Relaxed structures: P63/mmc Nd(0001) on P63/mmc Pr(0001)

1 cell of Nd(0001) on 1 of Pr(0001), with [2-1-10] along [11-20]; the film is strained by +1.0% and +1.0% in the plane and −1.4% along its normal. The learned potential PET-MAD placed the film on the substrate, for up to three pairs of terminations. DFT then relaxed up to 6 Å on each side of the interface, with the rest of the substrate held and the rest of the film rigid, and the same atoms of each slab alone.

The interface (Nd4Pr4), relaxed in r2SCAN+rVV10:
8
Lattice="3.7272 0 0 -1.8636 3.2278 0 0 0 33.6" pbc="T T F"
Pr 0.005 2.146 6.695
Pr -1.854 3.219 9.481
Pr 1.924 0.967 12.537
Pr -1.796 3.131 15.516
Nd 2.073 0.97 18.493
Nd 0.21 2.044 21.391
Nd 1.963 1.105 24.407
Nd 0.094 0.033 27.177

The slab of P63/mmc Pr(0001) alone (Pr4), relaxed in r2SCAN+rVV10:
4
Lattice="3.7272 0 0 -1.8636 3.2278 0 0 0 22.4" pbc="T T F"
Pr 0.005 2.146 6.867
Pr -1.854 3.219 9.653
Pr 1.833 1.052 12.764
Pr 1.879 3.171 15.621

The strained slab of P63/mmc Nd(0001) alone (Nd4), relaxed in r2SCAN+rVV10:
4
Lattice="3.7272 0 0 -1.8636 3.2278 0 0 0 22.4" pbc="T T F"
Nd -0.474 1.819 6.855
Nd 1.354 2.916 9.674
Nd -0.491 1.835 12.761
Nd 1.367 0.762 15.531
